Relaxed point defects in K2AgVSe4 (Fddd)

Each is one defect in a periodic cell, named by the atoms that it adds and removes. Nearby atoms may have rearranged, and its site needn't be the most stable one. Unless it was free, the lattice is the bulk crystal's, which may come from another functional.

One Se vacancy (Ag8K16Se31V8), relaxed in r2SCAN+rVV10:
63
Lattice="-11.894 0 0 0 -6.6045 -11.4065 0 0 22.8131" pbc="T T T"
Se -6.922 -6.367 -9.911
Se -0.993 -6.366 -9.888
V -2.232 -4.968 -8.536
Se -9.388 -6.285 -7.222
Se -3.513 -6.32 -7.192
K -2.327 -4.973 -4.362
K -8.154 -4.916 -4.396
Se -10.908 -2.974 -4.197
Se -4.996 -3.044 -4.204
V -3.723 -1.671 -2.862
Ag -6.684 -1.661 -2.795
Se -2.481 -3.056 -1.504
Se -8.465 -2.974 -1.442
K -11.119 -4.97 -1.35
K -5.25 -4.992 -1.302
K -3.724 -1.66 1.31
K -9.757 -1.568 1.301
Se -0.504 -3.607 1.447
Se -9.885 -6.326 1.503
Se -3.976 -6.342 1.505
Se -6.435 -3.572 1.49
Ag -2.225 -4.972 2.847
V -11.139 -4.934 2.837
Ag -8.169 -4.93 2.873
V -5.193 -4.938 2.863
Se -0.47 -6.305 4.227
Se -3.939 -3.553 4.21
Se -9.914 -3.503 4.164
Se -6.435 -6.289 4.253
K -6.743 -1.695 4.42
K -0.849 -1.73 4.382
K -11.004 -4.94 6.942
K -5.153 -4.89 7.042
Se -11.396 -0.102 7.019
Se -5.467 -0.33 7.22
Se -1.824 -3.178 7.302
Se -8.038 -3.068 7.308
V -0.712 -1.457 8.318
V -6.738 -1.675 8.597
Ag -3.671 -1.694 8.595
Ag -9.918 -1.783 8.663
Se -8.069 -0.323 9.889
Se -5.456 -2.994 9.985
Se -1.794 -0.44 10.041
K -8.009 -5.067 10.079
K -2.159 -4.953 10.116
K -6.775 -1.575 12.72
Se -9.45 -3.622 12.766
K -0.642 -1.704 12.839
Se -3.424 -3.568 12.894
Ag -11.153 -4.94 14.248
V -8.178 -4.936 14.189
Ag -5.204 -4.924 14.217
Se -6.954 -3.52 15.536
Se -0.991 -3.608 15.663
K -9.682 -1.67 15.779
K -3.755 -1.678 15.779
Se -8.374 -0.308 18.569
Se -2.491 -0.32 18.567
V -9.663 -1.598 19.96
Ag -0.744 -1.606 20.007
Se -4.923 -0.257 21.322
Se -10.893 -0.13 21.265
